Relaxed structures: Fm-3m ZrO2(110) on F-43m CuCl(100)

3 cells of ZrO2(110) on 4 of CuCl(100), with [001] along [001]; the film is strained by +4.9% and −1.1% in the plane and −0.1% along its normal. The learned potential PET-MAD placed the film on the substrate, for up to three pairs of terminations. DFT then relaxed up to 6 Å on each side of the interface, with the rest of the substrate held and the rest of the film rigid, and the same atoms of each slab alone.

The interface (36 Cl, 36 Cu, 66 O and 33 Zr atoms), relaxed in r2SCAN+rVV10:
171
Lattice="3.7683 3.7683 0 -7.5365 7.5365 0 0 0 56" pbc="T T F"
Cl 0.422 5.657 6.804
Cl -3.346 9.425 6.804
Cl -0.04 1.899 7.05
Cl -3.808 5.667 7.05
Cu -1.694 5.67 7.016
Cu -5.462 9.439 7.016
Cu 3.594 3.607 8.212
Cu -0.208 3.972 8.226
Cu -0.174 7.375 8.212
Cu -3.976 7.741 8.226
Cl -1.949 3.753 9.676
Cl 1.825 3.785 9.658
Cl -5.717 7.522 9.676
Cl -1.944 7.554 9.658
Cu -1.869 1.872 10.994
Cu 1.898 1.898 10.953
Cu -5.637 5.64 10.994
Cu -1.87 5.666 10.953
Cl 0 1.884 12.311
Cl -3.768 5.652 12.311
Cl 0 5.652 12.311
Cl -3.768 9.421 12.311
Cu 0 0 13.644
Cu -3.768 3.768 13.644
Cu 0 3.768 13.644
Cu -3.768 7.537 13.644
Cl -1.884 3.768 14.976
Cl 1.884 3.768 14.976
Cl -5.652 7.537 14.976
Cl -1.884 7.537 14.976
Cu -1.884 1.884 16.308
Cu 1.884 1.884 16.308
Cu -5.652 5.652 16.308
Cu -1.884 5.652 16.308
Cl 0 1.884 17.64
Cl -3.768 5.652 17.64
Cl 0 5.652 17.64
Cl -3.768 9.421 17.64
Cu 0 0 18.973
Cu -3.768 3.768 18.973
Cu 0 3.768 18.973
Cu -3.768 7.537 18.973
Cl -1.884 3.768 20.305
Cl 1.884 3.768 20.305
Cl -5.652 7.537 20.305
Cl -1.884 7.537 20.305
Cu -1.884 1.884 21.637
Cu 1.884 1.884 21.637
Cu -5.652 5.652 21.637
Cu -1.884 5.652 21.637
Cl 0 1.884 22.97
Cl -3.768 5.652 22.97
Cl 0 5.652 22.97
Cl -3.768 9.421 22.97
Cu -0.751 3.628 24.118
Cu -3.321 7.516 24.232
Cu -3.391 3.593 24.418
Cu -3.721 11.015 24.672
Cl 1.709 3.943 25.314
Cl -5.42 7.618 25.499
Cl -1.688 7.654 25.732
Cl -1.865 4.433 25.886
Cu -1.761 2.243 26.027
Cu -2.622 9.538 26.488
Cu -5.257 9.671 26.587
Cl 0.066 1.804 27.542
Cl -3.88 5.519 28.331
Cl -3.847 9.843 28.413
Cl 0.491 5.572 28.531
Cu -1.779 5.736 29.009
Cu 0.684 2.924 29.214
Cu -3.784 7.34 29.426
O -0.618 1.431 30.898
O 1.375 3.396 30.89
O -1.173 5.988 30.949
O -5.632 6.482 30.946
O -3.099 3.968 30.976
O -3.64 8.429 30.952
Zr 1.128 5.707 31.106
Zr -3.893 10.72 31.12
Zr -1.342 8.218 31.191
Zr 0.443 2.499 32.521
Zr -2.043 5.021 32.529
Zr -4.584 7.531 32.559
O -1.572 2.966 32.693
O 0.273 4.827 32.744
O -4.101 5.492 32.729
O -6.63 8.004 32.695
O -2.25 7.357 32.799
O -4.752 9.854 32.754
O -0.999 1.054 34.643
O 0.904 2.952 34.55
O -3.499 3.573 34.639
O -1.591 5.469 34.565
O -6.015 6.091 34.635
O -4.126 7.998 34.569
Zr 0.806 5.373 34.708
Zr -1.696 7.889 34.726
Zr -4.217 10.399 34.713
Zr 0.231 2.285 36.413
O -1.969 2.595 36.412
O -0.082 4.484 36.412
Zr -2.282 4.797 36.413
O -4.482 5.107 36.412
O -2.594 6.996 36.412
Zr -4.794 7.309 36.413
O -6.994 7.62 36.412
O -5.106 9.508 36.412
O -0.71 1.343 38.206
O 1.171 3.223 38.206
O -3.222 3.856 38.206
Zr 0.859 5.425 38.207
O -1.341 5.736 38.206
O -5.734 6.368 38.206
Zr -1.653 7.937 38.207
O -3.853 8.248 38.206
Zr -4.166 10.449 38.207
Zr 0.231 2.285 40
O -1.969 2.595 39.999
O -0.082 4.484 39.999
Zr -2.282 4.797 40
O -4.482 5.107 39.999
O -2.594 6.996 39.999
Zr -4.794 7.309 40
O -6.994 7.62 39.999
O -5.106 9.508 39.999
O -0.71 1.343 41.793
O 1.171 3.223 41.793
O -3.222 3.856 41.793
Zr 0.859 5.425 41.794
O -1.341 5.736 41.793
O -5.734 6.368 41.793
Zr -1.653 7.937 41.794
O -3.853 8.248 41.793
Zr -4.166 10.449 41.794
Zr 0.231 2.285 43.587
O -1.969 2.595 43.587
O -0.082 4.484 43.586
Zr -2.282 4.797 43.587
O -4.482 5.107 43.587
O -2.594 6.996 43.586
Zr -4.794 7.309 43.587
O -6.994 7.62 43.587
O -5.106 9.508 43.586
Zr 0.896 5.463 45.233
Zr -1.616 7.975 45.233
Zr -4.128 10.487 45.233
O 1.434 3.487 45.317
O -1.078 5.999 45.317
O -3.59 8.511 45.317
O -0.478 1.573 45.466
O -2.991 4.085 45.466
O -5.503 6.597 45.466
O 1.31 5.872 47.239
O -1.203 8.384 47.239
O -3.715 10.896 47.239
O -0.631 3.932 47.362
O -3.143 6.444 47.362
O -5.655 8.956 47.362
Zr -0.185 1.865 47.609
Zr -2.697 4.377 47.609
Zr -5.209 6.89 47.609
Zr 0.398 4.961 48.797
Zr -2.114 7.473 48.797
Zr -4.626 9.986 48.797
O 2.602 4.653 49.112
O 0.089 7.165 49.112
O -2.423 9.678 49.112
O 0.851 2.899 49.182
O -1.661 5.411 49.182
O -4.174 7.923 49.182

The strained slab of Fm-3m ZrO2(110) alone (66 O and 33 Zr atoms), relaxed in r2SCAN+rVV10:
99
Lattice="3.7683 3.7683 0 -7.5365 7.5365 0 0 0 32" pbc="T T F"
O -0.433 1.621 6.828
O -2.945 4.133 6.828
O -5.457 6.645 6.828
O 1.576 3.629 6.904
O -0.937 6.141 6.904
O -3.448 8.653 6.904
Zr 1.263 5.829 7.208
Zr -1.25 8.341 7.208
Zr -3.761 10.853 7.208
Zr 0.585 2.639 8.397
Zr -1.927 5.151 8.397
Zr -4.439 7.663 8.397
O -1.499 3.067 8.66
O -4.011 5.579 8.66
O -6.523 8.091 8.66
O 0.329 4.895 8.752
O -2.184 7.407 8.753
O -4.696 9.919 8.752
O 0.884 2.938 10.538
O -1.629 5.449 10.537
O -4.141 7.961 10.537
O 2.74 4.794 10.674
O 0.228 7.306 10.674
O -2.284 9.819 10.674
Zr 0.767 5.334 10.754
Zr -1.745 7.846 10.754
Zr -4.257 10.358 10.754
Zr 0.181 2.236 12.411
O -2.019 2.547 12.411
O -0.131 4.435 12.411
Zr -2.331 4.748 12.411
O -4.531 5.059 12.411
O -2.643 6.947 12.411
Zr -4.843 7.261 12.411
O -7.044 7.571 12.411
O -5.156 9.46 12.411
O -0.759 1.295 14.204
O 1.121 3.175 14.204
O -3.271 3.807 14.204
Zr 0.809 5.377 14.205
O -1.391 5.687 14.204
O -5.784 6.319 14.204
Zr -1.703 7.889 14.205
O -3.903 8.199 14.204
Zr -4.215 10.401 14.205
Zr 0.181 2.236 15.998
O -2.019 2.547 15.998
O -0.131 4.435 15.998
Zr -2.331 4.748 15.998
O -4.531 5.059 15.998
O -2.643 6.947 15.998
Zr -4.843 7.261 15.998
O -7.044 7.571 15.998
O -5.156 9.46 15.998
O -0.759 1.295 17.791
O 1.121 3.175 17.791
O -3.271 3.807 17.791
Zr 0.809 5.377 17.792
O -1.391 5.687 17.791
O -5.784 6.319 17.791
Zr -1.703 7.889 17.792
O -3.903 8.199 17.791
Zr -4.215 10.401 17.792
Zr 0.181 2.236 19.585
O -2.019 2.547 19.585
O -0.131 4.435 19.585
Zr -2.331 4.748 19.585
O -4.531 5.059 19.585
O -2.643 6.947 19.585
Zr -4.843 7.261 19.585
O -7.044 7.571 19.585
O -5.156 9.46 19.585
Zr 0.847 5.414 21.231
Zr -1.666 7.926 21.231
Zr -4.178 10.439 21.231
O 1.385 3.438 21.315
O -1.128 5.951 21.315
O -3.64 8.463 21.315
O -0.528 1.524 21.464
O -3.04 4.036 21.464
O -5.553 6.549 21.464
O 1.26 5.823 23.238
O -1.252 8.335 23.238
O -3.764 10.848 23.238
O -0.68 3.883 23.361
O -3.193 6.395 23.361
O -5.705 8.907 23.361
Zr -0.235 1.817 23.607
Zr -2.747 4.329 23.607
Zr -5.259 6.841 23.607
Zr 0.348 4.913 24.795
Zr -2.164 7.425 24.795
Zr -4.676 9.937 24.795
O 2.552 4.605 25.11
O 0.04 7.117 25.11
O -2.473 9.629 25.11
O 0.801 2.85 25.181
O -1.711 5.362 25.181
O -4.223 7.875 25.181

The interface (36 Cl, 36 Cu, 66 O and 33 Zr atoms), relaxed in r2SCAN+rVV10:
171
Lattice="3.7683 3.7683 0 -7.5365 7.5365 0 0 0 60.48" pbc="T T F"
Cl -0.596 1.895 7.862
Cl -4.364 5.663 7.862
Cu -0.148 0.659 9.606
Cu -0.17 3.131 9.617
Cu -3.917 4.428 9.606
Cu -3.939 6.899 9.617
Cl 1.725 3.617 10.711
Cl -2.046 3.944 10.727
Cl -2.043 7.385 10.711
Cl -5.814 7.712 10.727
Cu -1.687 1.894 11.55
Cu -5.455 5.662 11.55
Cu 1.918 1.921 12.379
Cu -1.85 5.689 12.379
Cl -0.129 1.885 13.313
Cl -3.897 5.653 13.313
Cl 0.16 5.652 13.299
Cl -3.609 9.42 13.299
Cu 0 0 14.615
Cu -3.768 3.768 14.615
Cu 0 3.768 14.615
Cu -3.768 7.537 14.615
Cl -1.884 3.768 15.947
Cl 1.884 3.768 15.947
Cl -5.652 7.537 15.947
Cl -1.884 7.537 15.947
Cu -1.884 1.884 17.279
Cu 1.884 1.884 17.279
Cu -5.652 5.652 17.279
Cu -1.884 5.652 17.279
Cl 0 1.884 18.611
Cl -3.768 5.652 18.611
Cl 0 5.652 18.611
Cl -3.768 9.421 18.611
Cu 0 0 19.944
Cu -3.768 3.768 19.944
Cu 0 3.768 19.944
Cu -3.768 7.537 19.944
Cl -1.884 3.768 21.276
Cl 1.884 3.768 21.276
Cl -5.652 7.537 21.276
Cl -1.884 7.537 21.276
Cu -1.884 1.884 22.608
Cu 1.884 1.884 22.608
Cu -5.652 5.652 22.608
Cu -1.884 5.652 22.608
Cl 0 1.884 23.941
Cl -3.768 5.652 23.941
Cl 0 5.652 23.941
Cl -3.768 9.421 23.941
Cu 0 0 25.273
Cu -3.768 3.768 25.273
Cu 0 3.768 25.273
Cu -3.768 7.537 25.273
Cl 1.885 3.812 26.539
Cl -1.887 3.846 26.587
Cl -5.625 7.344 26.599
Cl -1.88 7.697 26.64
Cu -1.014 5.809 27.417
Cu -5.567 9.377 27.665
Cu 1.579 5.725 27.887
Cu -5.537 5.905 28.469
Cl -0.04 1.779 28.838
Cl -3.874 9.238 29.186
Cl -0.055 5.574 29.432
Cl -3.597 5.499 29.654
Cu -7.07 7.355 30.127
Cu -0.489 3.587 30.244
Cu -4.7 6.954 30.784
Cu -2.878 3.91 30.952
Cl -5.968 8.388 31.744
Cl -1.529 2.489 31.846
O 1.002 2.638 34.197
O -3.311 3.412 34.239
O -1.509 5.151 34.16
O -5.753 5.879 34.226
O -3.974 7.638 34.172
O -0.732 0.844 34.285
Zr -1.053 3.074 34.534
Zr -6.085 8.082 34.534
Zr -3.57 5.582 34.582
Zr -2.983 8.674 35.75
Zr 2.031 3.641 35.766
Zr -0.482 6.167 35.755
O -0.051 4.099 36.002
O -2.558 6.584 36.04
O -5.062 9.094 35.99
O -1.997 2.162 36.087
O -4.513 4.658 36.12
O -6.988 7.138 36.099
O 2.351 3.968 37.881
O -0.159 6.476 37.886
O -2.679 8.986 37.891
O 0.442 2.054 38
O -2.069 4.566 38.021
O -4.586 7.077 38.022
Zr -1.53 2.599 38.088
Zr -4.04 5.11 38.103
Zr -6.551 7.617 38.091
Zr 1.657 3.271 39.756
O -0.543 3.582 39.756
O 1.345 5.47 39.755
Zr -0.855 5.783 39.756
O -3.055 6.094 39.756
O -1.167 7.982 39.755
Zr -3.367 8.296 39.756
O -5.567 8.606 39.756
O -3.68 10.495 39.755
O 0.717 2.33 41.549
Zr -1.483 2.643 41.55
O 2.597 4.21 41.549
O -1.795 4.842 41.549
Zr -3.995 5.155 41.55
O 0.085 6.722 41.549
O -4.308 7.354 41.549
Zr -6.508 7.668 41.55
O -2.427 9.234 41.549
Zr 1.657 3.271 43.343
O -0.543 3.582 43.343
O 1.345 5.47 43.343
Zr -0.855 5.783 43.343
O -3.055 6.094 43.343
O -1.167 7.982 43.343
Zr -3.367 8.296 43.343
O -5.567 8.606 43.343
O -3.68 10.495 43.343
O 0.717 2.33 45.136
Zr -1.483 2.643 45.137
O 2.597 4.21 45.136
O -1.795 4.842 45.136
Zr -3.995 5.155 45.137
O 0.085 6.722 45.136
O -4.308 7.354 45.136
Zr -6.508 7.668 45.137
O -2.427 9.234 45.136
Zr 1.657 3.271 46.93
O -0.543 3.582 46.93
O 1.345 5.47 46.93
Zr -0.855 5.783 46.93
O -3.055 6.094 46.93
O -1.167 7.982 46.93
Zr -3.367 8.296 46.93
O -5.567 8.606 46.93
O -3.68 10.495 46.93
Zr -1.446 2.681 48.576
Zr -3.958 5.193 48.576
Zr -6.47 7.705 48.576
O 2.861 4.473 48.66
O 0.349 6.986 48.66
O -2.164 9.498 48.66
O 0.948 2.559 48.809
O -1.564 5.071 48.809
O -4.077 7.584 48.809
O -1.032 3.09 50.583
O -3.544 5.602 50.583
O -6.057 8.114 50.583
O 0.796 4.918 50.706
O -1.716 7.43 50.706
O -4.229 9.942 50.706
Zr 1.241 2.852 50.952
Zr -1.271 5.364 50.952
Zr -3.783 7.876 50.952
Zr -1.944 2.18 52.14
Zr -4.456 4.692 52.14
Zr -6.968 7.204 52.14
O 0.26 1.871 52.455
O 2.277 3.885 52.526
O -2.253 4.384 52.455
O -0.235 6.397 52.526
O -4.765 6.896 52.455
O -2.747 8.91 52.526
